Relaxed point defects in Nb3Te3Sb4 (Im-3m)

Each is one defect in a periodic cell, named by the atoms that it adds and removes. Nearby atoms may have rearranged, and its site needn't be the most stable one. Unless it was free, the lattice is the bulk crystal's, which may come from another functional.

One interstitial H atom (HNb12Sb16Te12), relaxed in r2SCAN+rVV10 with the lattice free:
41
Lattice="-9.846 0.0082 0.0158 0.0082 -9.846 0.0158 -0.0158 -0.0158 9.9055" pbc="T T T"
Nb -0.004 -3.402 0.006
Nb -3.399 -0.007 0.006
Sb -8.141 -8.144 1.392
Nb -4.929 -4.932 1.531
Sb -1.548 -8.268 1.62
Sb -8.265 -1.55 1.62
Sb -1.561 -1.564 1.567
Te -0.015 -4.937 2.475
Te -4.935 -0.018 2.475
H -8.569 -8.572 3.164
Sb -6.509 -6.512 3.354
Sb -3.344 -6.527 3.352
Sb -3.383 -3.385 3.385
Sb -6.524 -3.347 3.352
Nb -0.013 -0.016 3.449
Nb -4.945 -8.327 4.954
Te -0.043 -7.405 5.019
Nb -8.324 -4.948 4.954
Nb -1.554 -4.946 4.956
Te -0.023 -2.496 4.954
Nb -4.944 -1.557 4.956
Te -7.402 -0.046 5.019
Te -2.493 -0.026 4.954
Sb -3.368 -3.371 6.549
Nb -0.038 -0.041 6.499
Sb -6.545 -6.548 6.579
Sb -3.347 -6.546 6.553
Sb -6.543 -3.35 6.553
Te -0.024 -4.942 7.421
Te -4.939 -0.027 7.421
Sb -8.249 -8.252 8.241
Sb -1.628 -8.286 8.319
Sb -8.284 -1.631 8.319
Sb -1.615 -1.618 8.314
Nb -4.948 -4.95 8.364
Te -4.917 -7.41 9.904
Nb -0.033 -6.472 9.885
Te -7.407 -4.92 9.904
Te -2.488 -4.946 9.903
Te -4.944 -2.49 9.903
Nb -6.469 -0.036 9.885
